Relaxed point defects in CuBiP2S6 (P-1)

Each is one defect in a periodic cell, named by the atoms that it adds and removes. Nearby atoms may have rearranged, and its site needn't be the most stable one. Unless it was free, the lattice is the bulk crystal's, which may come from another functional.

S in place of one Bi atom (Bi5Cu6P12S37, charge +1), loosely relaxed in r2SCAN+rVV10:
60
Lattice="6.895 -7.2041 0.0605 6.4158 0.4226 -9.9447 5.2288 6.4666 9.7823" pbc="T T T"
S 7.708 -0.891 -8.933
Bi 9.558 -2.453 -7.608
S 12.187 -3.689 -7.455
Cu 6.903 -0.079 -6.815
S 8.062 1.823 -6.294
P 9.707 0.915 -5.67
P 10.507 -6.218 -5.592
S 7.761 -1.818 -5.407
S 11.78 -5.131 -4.463
S 10.996 2.016 -4.548
P 9.049 -0.709 -4.298
S 10.732 -1.633 -3.699
S 4.56 -1.55 -3.708
Cu 11.934 0.281 -3.246
Cu 5.735 0.353 -3.137
S 14.19 0.148 -2.936
S 7.984 0.216 -2.769
S 8.705 -6.918 -2.724
S 13.42 -3.302 -2.358
Bi 9.198 2.705 -2.385
Bi 9.898 -4.499 -2.312
S 7.273 -3.287 -2.289
S 11.102 1.144 -1.123
S 4.899 1.215 -1.056
P 12.458 2.657 -0.861
P 6.173 2.794 -0.8
P 7.025 -4.479 -0.698
S 9.917 4.816 -0.292
S 10.447 -2.213 -0.053
S 4.591 -2.174 -0.038
S 14.099 1.879 0.041
S 8.704 -5.228 0.079
S 7.839 2.013 0.069
P 11.578 4.065 0.597
P 6.133 -3.14 0.819
P 12.203 -3.059 0.835
S 13.526 -1.508 0.94
S 7.554 -1.503 1.013
S 9.23 -2.496 1.692
Bi 8.563 4.081 2.095
S 11.211 2.999 2.256
S 4.878 3.14 2.376
S 10.698 -0.23 2.64
S 9.86 6.54 2.592
S 4.412 -0.459 2.783
Cu 6.644 -0.571 3.245
Cu 12.778 -0.647 3.195
S 7.826 1.36 3.64
S 14.04 1.209 3.679
P 9.551 0.475 4.201
S 6.822 4.775 4.333
S 7.624 -2.346 4.377
S 10.804 1.549 5.377
P 8.855 -1.224 5.482
P 8.123 5.845 5.469
S 10.535 -2.121 6.109
Cu 11.686 -0.242 6.698
S 6.422 3.314 7.449
Bi 9.03 2.133 7.583
S 10.877 0.501 8.845

S in place of one Bi atom (Bi5Cu6P12S37, charge -1), loosely relaxed in r2SCAN+rVV10:
60
Lattice="6.895 -7.2041 0.0605 6.4158 0.4226 -9.9447 5.2288 6.4666 9.7823" pbc="T T T"
S 7.621 -0.853 -8.987
Bi 9.408 -2.523 -7.633
S 11.951 -3.726 -7.477
Cu 6.872 -0.061 -6.852
S 8.009 1.802 -6.181
P 9.696 0.892 -5.685
P 10.508 -6.191 -5.592
S 7.719 -1.827 -5.429
S 11.045 1.941 -4.592
S 11.804 -5.15 -4.452
P 9.048 -0.75 -4.337
S 10.741 -1.696 -3.796
S 4.507 -1.557 -3.738
Cu 11.933 0.191 -3.249
Cu 5.737 0.308 -3.15
S 14.215 0.133 -2.918
S 8.008 0.148 -2.793
S 8.697 -6.895 -2.714
S 13.621 -3.404 -2.476
Bi 9.278 2.632 -2.359
Bi 9.949 -4.348 -2.164
S 7.287 -3.22 -2.194
S 11.204 1.064 -1.117
S 4.962 1.239 -1.097
P 12.468 2.658 -0.88
P 6.311 2.77 -0.868
P 7.016 -4.454 -0.641
S 9.874 4.787 -0.366
S 10.67 -2.341 -0.303
S 4.591 -2.14 -0.107
S 7.946 1.924 0.009
S 14.142 1.936 0.012
S 8.697 -5.181 0.15
P 12.278 -3.042 0.649
P 11.519 4.074 0.557
S 13.603 -1.464 0.842
P 6.054 -3.122 0.853
S 7.597 -1.691 1.335
Bi 8.354 4.043 2.145
S 11.188 2.999 2.188
S 5.292 3.058 2.226
S 10.651 -0.292 2.589
S 9.826 6.485 2.618
S 4.307 -0.44 2.705
S 8.501 -2.857 2.753
Cu 12.868 -0.568 2.957
Cu 6.475 -0.296 3.283
S 14.068 1.263 3.622
S 7.889 1.406 3.718
P 9.654 0.465 4.12
S 6.752 4.855 4.313
S 7.448 -2.233 4.446
S 10.862 1.505 5.398
P 8.93 -1.131 5.526
P 8.061 5.891 5.475
S 10.518 -2.204 6.055
Cu 11.661 -0.316 6.714
S 6.411 3.288 7.4
Bi 9.083 2.245 7.505
S 10.867 0.535 8.821

S in place of one Bi atom (Bi5Cu6P12S37, charge -3), loosely relaxed in r2SCAN+rVV10:
60
Lattice="6.895 -7.2041 0.0605 6.4158 0.4226 -9.9447 5.2288 6.4666 9.7823" pbc="T T T"
S 7.589 -0.895 -8.931
Bi 9.565 -2.502 -7.676
S 12.086 -3.624 -7.552
Cu 6.847 -0.017 -6.851
S 8.051 1.852 -6.326
P 9.687 0.915 -5.707
P 10.517 -6.185 -5.572
S 7.698 -1.788 -5.449
S 10.988 1.991 -4.59
S 11.839 -5.137 -4.482
P 8.997 -0.704 -4.35
S 10.689 -1.636 -3.795
S 4.492 -1.556 -3.733
Cu 11.848 0.268 -3.202
Cu 5.699 0.329 -3.148
S 14.134 0.207 -2.907
S 7.96 0.212 -2.81
S 8.676 -6.922 -2.702
S 13.576 -3.337 -2.453
Bi 9.153 2.739 -2.362
S 7.214 -3.242 -2.328
Bi 9.937 -4.345 -2.214
S 11.1 1.073 -1.078
S 4.926 1.281 -1.145
P 12.391 2.621 -0.827
P 6.194 2.904 -0.784
P 6.993 -4.339 -0.67
S 10.703 -2.331 -0.535
S 9.848 4.802 -0.273
S 4.454 -2.195 -0.108
S 7.895 2 -0.01
S 8.675 -5.104 0.094
S 14.067 1.874 0.052
P 11.487 4.04 0.63
P 6.179 -2.898 0.806
P 11.982 -3.005 0.921
S 13.498 -1.533 0.966
S 7.497 -1.457 1.055
S 5.349 2.559 2.053
Bi 8.302 3.954 2.137
S 11.118 2.957 2.262
S 10.613 -0.36 2.583
S 9.788 6.494 2.618
S 10.8 -2.538 2.708
S 4.38 -0.495 2.775
Cu 12.918 -0.414 2.925
Cu 6.679 -0.615 3.064
S 7.828 1.31 3.656
S 14.092 1.333 3.71
P 9.516 0.379 4.246
S 6.711 4.872 4.34
S 7.478 -2.333 4.472
S 10.797 1.442 5.396
P 8.731 -1.27 5.547
P 8.043 5.879 5.479
S 10.419 -2.154 6.215
Cu 11.629 -0.309 6.812
S 6.353 3.299 7.492
Bi 9.035 2.207 7.617
S 10.856 0.594 8.884

S in place of one Bi atom (Bi5Cu6P12S37, charge -5), relaxed in r2SCAN+rVV10:
60
Lattice="6.895 -7.2041 0.0605 6.4158 0.4226 -9.9447 5.2288 6.4666 9.7823" pbc="T T T"
S 7.64 -0.807 -9.013
Bi 9.443 -2.574 -7.719
S 12.037 -3.587 -7.563
Cu 6.882 -0.115 -6.839
S 7.987 1.725 -6.193
P 9.673 0.838 -5.693
P 10.574 -6.191 -5.621
S 7.739 -1.886 -5.43
S 13.742 -1.874 -5.351
S 11.022 1.899 -4.605
S 11.808 -5.134 -4.419
P 9.012 -0.775 -4.317
S 10.715 -1.695 -3.761
S 4.478 -1.554 -3.74
Cu 11.917 0.201 -3.205
Cu 5.718 0.302 -3.143
S 14.214 0.192 -2.92
S 7.994 0.162 -2.803
S 8.697 -6.852 -2.736
S 13.61 -3.398 -2.46
Bi 9.278 2.807 -2.408
S 7.278 -3.239 -2.301
Bi 10.001 -4.213 -2.09
S 11.163 1.121 -1.138
S 4.961 1.243 -1.065
P 12.472 2.668 -0.906
P 6.325 2.769 -0.817
P 7.01 -4.33 -0.64
S 9.967 4.782 -0.452
S 10.844 -2.317 -0.398
S 4.428 -2.199 -0.158
S 8.018 1.927 -0.049
S 14.122 1.873 -0.019
S 8.686 -5.077 0.141
P 11.571 4.09 0.539
P 12.368 -3.079 0.827
P 6.127 -2.865 0.794
S 13.65 -1.45 0.916
S 7.41 -1.388 1.032
S 11.391 2.972 2.143
Bi 7.928 3.605 2.252
S 10.649 -0.127 2.538
S 4.53 3.335 2.489
S 9.867 6.54 2.615
S 4.339 -0.501 2.749
S 9.623 -3.158 2.861
Cu 12.856 -0.542 2.953
Cu 6.626 -0.624 3.093
S 14.117 1.27 3.618
S 7.764 1.271 3.751
P 9.597 0.394 4.122
S 6.669 4.88 4.367
S 10.802 1.448 5.4
P 8.777 -1.26 5.464
P 8.05 5.92 5.46
S 10.441 -2.167 6.181
Cu 11.639 -0.307 6.782
S 6.445 3.274 7.363
Bi 9.077 2.17 7.535
S 10.9 0.591 8.879

S in place of one Bi atom (Bi5Cu6P12S37, charge -2, atomic moments summing to 0.8 μB), loosely relaxed in r2SCAN+rVV10:
60
Lattice="6.895 -7.2041 0.0605 6.4158 0.4226 -9.9447 5.2288 6.4666 9.7823" pbc="T T T"
S 7.611 -0.898 -8.943
Bi 9.6 -2.447 -7.694
S 12.125 -3.598 -7.524
Cu 6.843 -0.053 -6.844
S 8.019 1.84 -6.318
P 9.67 0.912 -5.739
P 10.404 -6.273 -5.611
S 7.719 -1.825 -5.459
S 11.691 -5.148 -4.562
S 10.992 1.987 -4.624
P 9.01 -0.714 -4.381
S 10.7 -1.634 -3.815
S 4.501 -1.575 -3.735
Cu 5.699 0.32 -3.216
Cu 11.859 0.254 -3.226
S 7.971 0.229 -2.867
S 14.115 0.182 -2.838
S 8.675 -6.938 -2.69
S 13.593 -3.466 -2.574
Bi 9.265 2.704 -2.447
S 7.313 -3.21 -2.279
Bi 9.938 -4.331 -2.195
S 4.958 1.187 -1.168
S 11.102 1.06 -1.082
P 6.322 2.7 -0.955
P 12.388 2.613 -0.808
P 7.035 -4.321 -0.632
S 10.768 -2.356 -0.49
S 9.861 4.793 -0.265
S 4.475 -2.204 -0.108
S 7.974 1.926 -0.068
S 8.708 -5.122 0.115
S 14.052 1.873 0.092
P 12.289 -3.152 0.557
P 11.505 4.04 0.637
P 6.206 -2.875 0.832
S 13.579 -1.565 0.817
S 7.491 -1.399 1.068
S 5.33 2.805 2.035
Bi 8.398 4.013 2.087
S 11.136 2.979 2.286
S 10.375 -0.09 2.58
S 9.78 6.454 2.6
S 4.39 -0.436 2.73
S 10.735 -2.056 2.895
Cu 6.691 -0.574 3.096
Cu 12.633 -0.804 3.173
S 13.917 1.079 3.583
S 7.695 1.424 3.807
P 9.402 0.553 4.375
S 6.763 4.72 4.374
S 7.488 -2.294 4.498
S 10.773 1.534 5.488
P 8.039 5.833 5.513
P 8.734 -1.233 5.588
S 10.408 -2.097 6.305
Cu 11.638 -0.269 6.861
S 6.323 3.291 7.51
Bi 9.005 2.167 7.679
S 10.883 0.625 8.923

S in place of one Cu atom (Bi6Cu5P12S37, charge +1), relaxed in r2SCAN+rVV10:
60
Lattice="6.895 -7.2041 0.0605 6.4158 0.4226 -9.9447 5.2288 6.4666 9.7823" pbc="T T T"
S 7.801 -0.905 -9.235
Bi 9.492 -2.589 -7.92
S 12.165 -3.597 -7.584
S 6.877 -0.068 -6.046
S 8.132 1.666 -5.975
P 10.277 -6.109 -5.64
P 9.97 0.781 -5.564
S 7.949 -1.714 -5.403
S 11.641 -5.089 -4.521
S 11.151 1.976 -4.493
P 9.205 -0.685 -4.071
S 4.491 -1.545 -3.867
S 10.831 -1.702 -3.6
Cu 5.69 0.317 -3.197
Cu 11.989 0.213 -3.016
S 14.239 0.065 -2.786
S 8.672 -6.947 -2.704
S 8.012 0.212 -2.693
S 13.514 -3.404 -2.407
S 7.337 -3.285 -2.368
Bi 9.931 -4.527 -2.261
Bi 9.254 2.768 -2.27
S 4.969 1.149 -1.079
S 11.088 1.093 -1.016
P 12.423 2.622 -0.852
P 6.255 2.723 -0.822
P 6.988 -4.373 -0.728
S 9.91 4.852 -0.293
S 10.588 -2.304 -0.186
S 4.46 -2.191 -0.182
S 14.091 1.821 0.013
S 7.928 2.017 0.085
S 8.625 -5.141 0.184
P 11.618 4.137 0.558
P 12.239 -3.089 0.701
P 6.12 -2.951 0.719
S 13.543 -1.532 0.935
S 7.414 -1.373 0.933
Bi 9.309 -2.871 2.195
Bi 8.553 4.226 2.182
S 4.993 3.021 2.266
S 11.32 3.192 2.299
S 16.333 -0.429 2.454
S 10.517 -0.455 2.646
S 4.434 -0.508 2.794
Cu 12.748 -0.596 3.038
Cu 6.714 -0.556 3.058
S 13.8 1.346 3.745
S 7.801 1.354 3.703
P 9.475 0.399 4.231
S 6.705 4.815 4.306
S 7.496 -2.328 4.458
S 10.799 1.446 5.356
P 8.02 5.882 5.418
P 8.809 -1.261 5.565
S 10.5 -2.211 6.093
Cu 11.637 -0.323 6.739
S 6.364 3.241 7.424
Bi 9.014 2.121 7.477
S 10.868 0.575 8.817

S in place of one Cu atom (Bi6Cu5P12S37, charge -1), loosely relaxed in r2SCAN+rVV10:
60
Lattice="6.895 -7.2041 0.0605 6.4158 0.4226 -9.9447 5.2288 6.4666 9.7823" pbc="T T T"
S 7.575 -0.83 -9.165
Bi 9.279 -2.408 -7.725
S 11.815 -3.583 -7.616
S 7.435 2.065 -6.897
P 10.369 -6.229 -5.665
S 8.763 2.405 -5.457
S 7.807 -1.713 -5.435
P 10.122 0.83 -5.445
S 11.697 -5.182 -4.535
P 9.102 -0.766 -4.261
S 11.482 1.746 -4.32
S 4.476 -1.597 -3.836
S 10.759 -1.753 -3.653
Cu 5.689 0.283 -3.222
Cu 12.017 0.001 -2.879
S 8.664 -6.949 -2.752
S 7.977 0.134 -2.772
S 14.289 -0.009 -2.733
S 13.565 -3.453 -2.451
Bi 9.882 -4.426 -2.388
S 7.223 -3.254 -2.375
Bi 9.238 2.589 -2.318
S 4.879 1.192 -1.161
S 11.117 1.026 -0.948
P 6.239 2.694 -0.867
P 6.908 -4.382 -0.753
P 12.419 2.595 -0.815
S 4.381 -2.135 -0.255
S 9.813 4.736 -0.324
S 10.576 -2.365 -0.237
S 8.617 -5.139 0.015
S 7.862 1.896 0.041
S 14.105 1.87 0.046
P 11.527 4.094 0.558
P 12.217 -3.112 0.653
P 5.941 -2.982 0.708
S 13.537 -1.559 0.913
S 7.367 -1.538 1.018
S 5.031 2.963 2.206
Bi 8.509 4.144 2.174
Bi 9.16 -3.234 2.278
S 11.262 3.087 2.269
S 9.696 6.536 2.531
S 10.509 -0.549 2.662
S 4.331 -0.379 2.738
Cu 6.631 -0.566 3.029
Cu 12.76 -0.631 3.004
S 13.913 1.24 3.667
S 7.828 1.293 3.675
P 9.52 0.346 4.203
S 6.7 4.76 4.295
S 7.473 -2.314 4.473
S 10.796 1.427 5.349
P 8.016 5.824 5.416
P 8.831 -1.283 5.572
S 10.515 -2.257 6.085
Cu 11.63 -0.354 6.705
Bi 8.99 2.126 7.509
S 6.383 3.246 7.477
S 10.845 0.523 8.797

S in place of one Cu atom (Bi6Cu5P12S37, charge -3), loosely relaxed in r2SCAN+rVV10:
60
Lattice="6.895 -7.2041 0.0605 6.4158 0.4226 -9.9447 5.2288 6.4666 9.7823" pbc="T T T"
S 7.678 -0.893 -9.35
Bi 9.404 -2.347 -7.825
S 12.003 -3.544 -7.51
S 7.384 0.03 -6.006
S 8.447 2.713 -5.883
P 10.367 -6.195 -5.6
S 7.88 -1.876 -5.368
P 9.469 0.88 -5.41
S 11.735 -5.221 -4.443
P 9.199 -0.91 -3.999
S 4.459 -1.602 -3.801
S 10.87 -1.923 -3.588
Cu 11.951 0.11 -3.154
Bi 9.296 2.535 -3.159
Cu 5.785 0.168 -3.117
S 14.24 0.072 -2.789
S 8.666 -6.951 -2.704
S 8.035 -0.215 -2.496
S 13.589 -3.429 -2.394
Bi 10.08 -4.445 -2.244
S 7.38 -3.359 -2.239
S 10.997 1.094 -1.192
S 5.035 1.162 -1.065
P 12.334 2.575 -0.954
P 6.385 2.709 -0.803
P 7.007 -4.407 -0.588
S 10.643 -2.323 -0.315
S 9.789 4.809 -0.32
S 4.437 -2.202 -0.217
S 13.994 1.847 -0.008
S 7.907 1.967 0.236
S 8.646 -5.109 0.373
P 11.522 4.12 0.429
P 12.245 -3.087 0.634
P 6.054 -2.935 0.792
S 13.53 -1.524 0.959
S 7.304 -1.364 1.033
Bi 8.576 4.125 2.078
S 4.957 3.023 2.211
S 11.304 3.137 2.172
Bi 9.33 -2.986 2.289
S 16.468 -0.542 2.558
S 10.56 -0.329 2.663
S 4.122 -0.425 2.83
Cu 12.785 -0.578 3.076
Cu 6.431 -0.425 3.102
S 7.817 1.423 3.672
S 13.919 1.311 3.775
P 9.521 0.511 4.203
S 6.706 4.8 4.303
S 7.463 -2.14 4.423
S 4.924 1.278 5.263
S 10.785 1.559 5.398
P 8.821 -1.144 5.537
P 7.997 5.839 5.457
S 10.518 -2.085 6.03
Cu 11.634 -0.224 6.745
S 6.407 3.197 7.338
Bi 8.972 2.162 7.608
S 10.907 0.533 8.914

S in place of one Cu atom (Bi6Cu5P12S37, charge +2, atomic moments summing to 0.8 μB), loosely relaxed in r2SCAN+rVV10:
60
Lattice="6.895 -7.2041 0.0605 6.4158 0.4226 -9.9447 5.2288 6.4666 9.7823" pbc="T T T"
S 7.752 -0.885 -9.032
Bi 9.545 -2.59 -7.906
S 12.205 -3.601 -7.59
S 8.028 1.459 -6.165
P 10.251 -6.114 -5.694
S 6.74 -0.145 -5.598
P 9.922 0.737 -5.565
S 7.916 -1.802 -5.289
S 11.606 -5.043 -4.594
S 11.071 2 -4.532
P 9.258 -0.734 -4.035
S 4.469 -1.53 -3.863
S 10.912 -1.703 -3.607
Cu 5.918 0.389 -3.451
Cu 11.955 0.282 -3.027
S 14.21 0.08 -2.795
S 8.667 -6.946 -2.709
S 8.159 0.188 -2.598
S 13.593 -3.404 -2.478
S 7.339 -3.285 -2.374
Bi 9.901 -4.52 -2.25
Bi 9.351 2.898 -2.235
S 5.058 1.117 -1.261
S 11.099 1.113 -0.98
P 6.302 2.729 -0.896
P 12.426 2.641 -0.792
P 6.985 -4.369 -0.73
S 9.934 4.878 -0.262
S 10.569 -2.308 -0.225
S 4.459 -2.18 -0.165
S 14.11 1.838 0.046
S 7.942 2.033 0.067
S 8.632 -5.154 0.159
P 12.226 -3.109 0.639
P 6.133 -2.94 0.72
P 11.604 4.12 0.653
S 13.52 -1.551 0.895
S 7.419 -1.353 0.926
Bi 9.321 -2.833 2.189
S 4.993 2.981 2.193
Bi 8.512 4.191 2.169
S 16.326 -0.452 2.433
S 11.229 3.141 2.355
S 10.511 -0.436 2.638
S 4.445 -0.513 2.806
Cu 12.74 -0.615 3.02
Cu 6.713 -0.544 3.056
S 13.773 1.338 3.708
S 7.792 1.369 3.705
P 9.469 0.419 4.233
S 6.688 4.816 4.306
S 7.504 -2.317 4.441
S 10.788 1.46 5.367
P 7.999 5.902 5.403
P 8.798 -1.242 5.56
S 10.494 -2.183 6.1
Cu 11.642 -0.306 6.729
Bi 8.993 2.102 7.495
S 6.318 3.276 7.485
S 10.86 0.583 8.816

S in place of one P atom (Bi6Cu6P11S37, charge +3), loosely relaxed in r2SCAN+rVV10:
60
Lattice="6.895 -7.2041 0.0605 6.4158 0.4226 -9.9447 5.2288 6.4666 9.7823" pbc="T T T"
S 7.604 -0.884 -8.88
Bi 9.578 -2.465 -7.693
S 12.237 -3.623 -7.561
Cu 6.861 0.021 -6.692
S 8.171 1.912 -6.211
P 9.827 0.895 -5.712
P 10.442 -6.046 -5.624
S 7.773 -1.722 -5.412
S 11.803 -5.01 -4.559
P 9.083 -0.653 -4.293
S 4.507 -1.526 -3.949
S 10.765 -1.626 -3.738
Cu 5.97 0.225 -3.636
Cu 11.946 0.217 -3.061
S 8.09 0.374 -2.828
S 8.784 -6.744 -2.707
S 14.209 0.019 -2.739
Bi 9.724 2.973 -2.671
S 7.483 -3.241 -2.363
Bi 10.107 -4.168 -2.314
S 13.444 -3.591 -2.27
S 4.854 0.718 -1.659
S 10.999 1.124 -1.04
P 7.123 -4.343 -0.719
P 12.364 2.615 -0.732
S 6.824 3.093 -0.469
S 4.509 -2.259 -0.151
S 9.805 4.697 -0.161
S 10.784 -2.242 -0.142
S 5.834 1.076 -0.054
S 14.076 1.894 0.06
S 8.768 -5.111 0.162
P 6.183 -2.974 0.744
P 11.504 4.027 0.741
P 12.408 -2.847 0.864
S 7.54 -1.453 1.013
S 13.668 -1.292 1.099
Bi 9.353 -3.008 2.316
S 11.17 3.027 2.442
S 5.169 3.156 2.356
Bi 8.623 4.249 2.395
S 9.842 6.667 2.573
S 10.545 -0.481 2.716
S 4.444 -0.442 2.707
Cu 6.705 -0.58 3.081
Cu 12.774 -0.479 3.13
S 7.823 1.352 3.655
S 13.993 1.386 3.653
P 9.497 0.419 4.246
S 6.705 4.947 4.409
S 7.521 -2.339 4.488
S 4.819 1.495 5.313
S 10.806 1.483 5.395
P 8.06 6.004 5.452
P 8.797 -1.225 5.583
S 10.559 -2.117 6.049
Cu 11.749 -0.26 6.72
Bi 9.039 2.034 7.6
S 6.136 3.338 7.56
S 10.972 0.591 8.813

S in place of one P atom (Bi6Cu6P11S37, charge -1), relaxed in r2SCAN+rVV10:
60
Lattice="6.895 -7.2041 0.0605 6.4158 0.4226 -9.9447 5.2288 6.4666 9.7823" pbc="T T T"
S 7.701 -0.814 -8.945
S 12.119 -3.589 -7.554
Bi 9.506 -2.435 -7.602
Cu 6.892 0.043 -6.851
S 8.074 1.905 -6.248
P 10.468 -6.209 -5.682
P 9.757 0.985 -5.62
S 7.727 -1.709 -5.425
S 11.69 -5.08 -4.494
S 11.053 2.055 -4.544
P 8.999 -0.626 -4.277
S 4.479 -1.535 -3.772
S 10.692 -1.577 -3.729
Cu 11.938 0.299 -3.255
Cu 5.639 0.365 -3.191
S 14.196 0.159 -2.873
S 8.667 -6.836 -2.775
S 7.891 0.204 -2.739
Bi 9.804 -4.358 -2.497
S 13.455 -3.393 -2.366
S 7.135 -3.207 -2.35
Bi 9.19 2.566 -1.889
S 4.658 1.276 -1.212
S 11.355 1.037 -1.104
P 12.572 2.644 -0.858
S 6.072 2.695 -0.843
P 6.908 -4.33 -0.711
S 10.537 -2.21 -0.178
S 9.969 4.798 -0.21
S 4.396 -2.123 -0.121
S 14.23 1.903 0.029
S 8.599 -5.038 0.121
S 8.561 1.641 0.466
P 11.678 4.058 0.611
P 12.146 -3.042 0.676
P 6.036 -2.918 0.751
S 13.651 -1.716 0.923
S 7.369 -1.387 0.989
Bi 8.674 3.629 2.068
Bi 9.225 -3.013 2.249
S 4.918 2.98 2.186
S 11.452 2.97 2.273
S 9.86 6.57 2.571
S 10.563 -0.561 2.685
S 4.366 -0.433 2.805
Cu 12.853 -0.721 2.963
Cu 6.641 -0.526 3.105
S 14.001 1.203 3.55
S 7.827 1.332 3.745
P 9.553 0.365 4.219
S 6.719 4.775 4.342
S 7.497 -2.286 4.473
S 10.842 1.464 5.315
P 8.026 5.864 5.391
P 8.832 -1.231 5.582
S 10.482 -2.192 6.155
Cu 11.639 -0.309 6.726
Bi 9.07 2.222 7.508
S 6.471 3.339 7.455
S 10.87 0.558 8.822

S in place of one P atom (Bi6Cu6P11S37, charge -3), loosely relaxed in r2SCAN+rVV10:
60
Lattice="6.895 -7.2041 0.0605 6.4158 0.4226 -9.9447 5.2288 6.4666 9.7823" pbc="T T T"
S 7.694 -0.832 -8.973
Bi 9.534 -2.435 -7.588
S 12.09 -3.63 -7.488
Cu 6.845 0.066 -6.917
S 8.054 1.947 -6.354
P 10.432 -6.302 -5.667
P 9.711 1.036 -5.661
S 7.65 -1.649 -5.484
S 11.761 -5.247 -4.571
S 10.984 2.116 -4.567
P 8.901 -0.55 -4.331
S 4.403 -1.649 -3.862
S 10.571 -1.473 -3.767
Cu 11.866 0.361 -3.267
Cu 5.489 0.234 -3.015
S 14.156 0.21 -2.91
S 7.762 0.235 -2.806
S 12.65 -2.973 -2.622
Bi 10.348 -4.525 -2.304
S 7.071 -3.253 -2.31
Bi 9.165 2.426 -1.725
S 4.619 0.937 -1.068
S 11.364 1.029 -1.05
S 6.623 3.35 -1.127
P 12.619 2.645 -0.835
P 6.962 -4.377 -0.683
S 10.723 -2.236 -0.159
S 9.965 4.733 -0.233
S 4.448 -2.153 -0.056
S 14.243 1.908 0.084
S 8.631 -5.054 0.206
P 12.474 -2.943 0.606
S 8.366 1.597 0.574
P 11.67 4.041 0.613
P 6.074 -3.001 0.8
S 7.442 -1.49 1.021
S 13.754 -1.452 1.084
S 5.191 2.959 2.023
Bi 9.446 -3.068 2.148
Bi 8.627 3.683 2.157
S 11.41 2.947 2.263
S 9.805 6.495 2.534
S 10.571 -0.508 2.691
S 4.361 -0.393 2.785
Cu 12.818 -0.663 3.038
Cu 6.637 -0.52 3.081
S 14.013 1.219 3.624
S 7.812 1.345 3.778
P 9.528 0.355 4.235
S 6.659 4.701 4.283
S 7.502 -2.276 4.389
S 10.842 1.439 5.332
P 7.912 5.793 5.413
P 8.763 -1.242 5.576
S 10.39 -2.219 6.179
Cu 11.572 -0.364 6.724
S 13.808 -0.473 6.961
Bi 9.224 2.301 7.491
S 6.515 3.302 7.47
S 10.906 0.512 8.858

S in place of one P atom (Bi6Cu6P11S37, charge -5), loosely relaxed in r2SCAN+rVV10:
60
Lattice="6.895 -7.2041 0.0605 6.4158 0.4226 -9.9447 5.2288 6.4666 9.7823" pbc="T T T"
S 7.715 -0.904 -8.868
Bi 9.528 -2.589 -7.607
S 12.151 -3.674 -7.537
Cu 6.862 -0.096 -6.767
S 8.034 1.799 -6.266
P 10.441 -6.288 -5.646
P 9.721 0.93 -5.603
S 7.767 -1.811 -5.374
S 11.694 -5.17 -4.54
S 10.923 2.089 -4.531
P 9.014 -0.68 -4.232
S 4.459 -1.545 -3.804
S 10.718 -1.567 -3.665
Cu 11.795 0.394 -3.158
Cu 5.547 0.361 -3.021
S 8.616 -6.858 -2.798
S 7.839 0.127 -2.735
S 13.263 -3.722 -2.589
S 7.187 -3.276 -2.322
S 14.023 -1.866 -2.233
Bi 10.303 -4.55 -2.007
Bi 8.759 2.621 -1.876
S 11.17 1.138 -1.053
S 4.825 0.977 -0.969
P 12.53 2.622 -0.827
P 6.934 -4.389 -0.708
S 9.977 4.766 -0.168
S 10.704 -2.382 -0.108
S 4.416 -2.174 -0.007
S 14.177 1.87 0.055
S 8.574 -5.158 0.185
S 8.024 1.833 0.428
P 12.483 -3.47 0.511
P 11.653 3.997 0.658
P 6.1 -2.98 0.779
S 7.425 -1.461 0.968
S 13.646 -1.741 1.087
Bi 8.571 3.753 2.103
Bi 9.505 -3.036 2.223
S 4.984 2.937 2.302
S 11.411 2.882 2.286
S 9.845 6.474 2.602
S 10.578 -0.547 2.693
S 4.352 -0.523 2.858
Cu 12.815 -0.796 2.987
Cu 6.649 -0.603 3.063
S 13.993 1.123 3.543
S 7.82 1.275 3.592
P 9.437 0.227 4.277
S 7.466 -2.313 4.414
S 6.696 4.686 4.372
S 10.759 1.464 5.271
P 7.947 5.831 5.445
P 8.599 -1.387 5.832
S 10.476 -2.114 6.162
Cu 11.622 -0.246 6.636
S 7.667 0.299 6.775
Bi 9.186 2.388 7.419
S 6.465 3.372 7.53
S 10.835 0.554 8.806

S in place of one P atom (Bi6Cu6P11S37, charge +2, atomic moments summing to 0.8 μB), loosely relaxed in r2SCAN+rVV10:
60
Lattice="6.895 -7.2041 0.0605 6.4158 0.4226 -9.9447 5.2288 6.4666 9.7823" pbc="T T T"
S 7.628 -0.881 -8.931
Bi 9.555 -2.465 -7.685
S 12.215 -3.625 -7.553
Cu 6.911 0.027 -6.766
S 8.17 1.906 -6.226
P 9.827 0.895 -5.712
P 10.457 -6.06 -5.603
S 7.771 -1.717 -5.43
S 11.806 -5.025 -4.515
P 9.089 -0.665 -4.304
S 4.503 -1.566 -3.966
S 10.763 -1.64 -3.751
Cu 5.922 0.241 -3.56
Cu 11.922 0.208 -3.075
S 14.189 0.055 -2.767
S 8.089 0.356 -2.83
S 8.755 -6.779 -2.715
Bi 9.622 2.929 -2.67
S 7.453 -3.254 -2.36
Bi 10.085 -4.255 -2.27
S 13.516 -3.558 -2.193
S 4.827 0.758 -1.589
S 10.994 1.142 -1.066
P 12.37 2.631 -0.776
P 7.096 -4.353 -0.72
S 6.872 3.076 -0.39
S 4.51 -2.244 -0.151
S 9.806 4.707 -0.169
S 10.795 -2.25 -0.143
S 5.913 1.115 -0.025
S 14.066 1.895 0.045
S 8.751 -5.116 0.161
P 6.168 -2.986 0.749
P 11.518 4.04 0.698
P 12.411 -2.838 0.881
S 7.538 -1.473 0.999
S 13.694 -1.303 1.117
Bi 9.362 -3.006 2.321
S 11.229 3.016 2.39
S 5.173 3.192 2.39
Bi 8.665 4.27 2.437
S 9.871 6.676 2.587
S 4.442 -0.452 2.713
S 10.546 -0.477 2.714
Cu 6.715 -0.572 3.056
Cu 12.78 -0.47 3.115
S 7.82 1.359 3.64
S 14.015 1.381 3.66
P 9.493 0.424 4.239
S 6.709 4.941 4.391
S 7.514 -2.334 4.478
S 4.798 1.522 5.311
S 10.793 1.488 5.389
P 8.061 5.98 5.458
P 8.785 -1.217 5.582
S 10.539 -2.113 6.062
Cu 11.725 -0.254 6.715
S 6.18 3.33 7.515
Bi 9.019 2.075 7.582
S 10.94 0.595 8.81
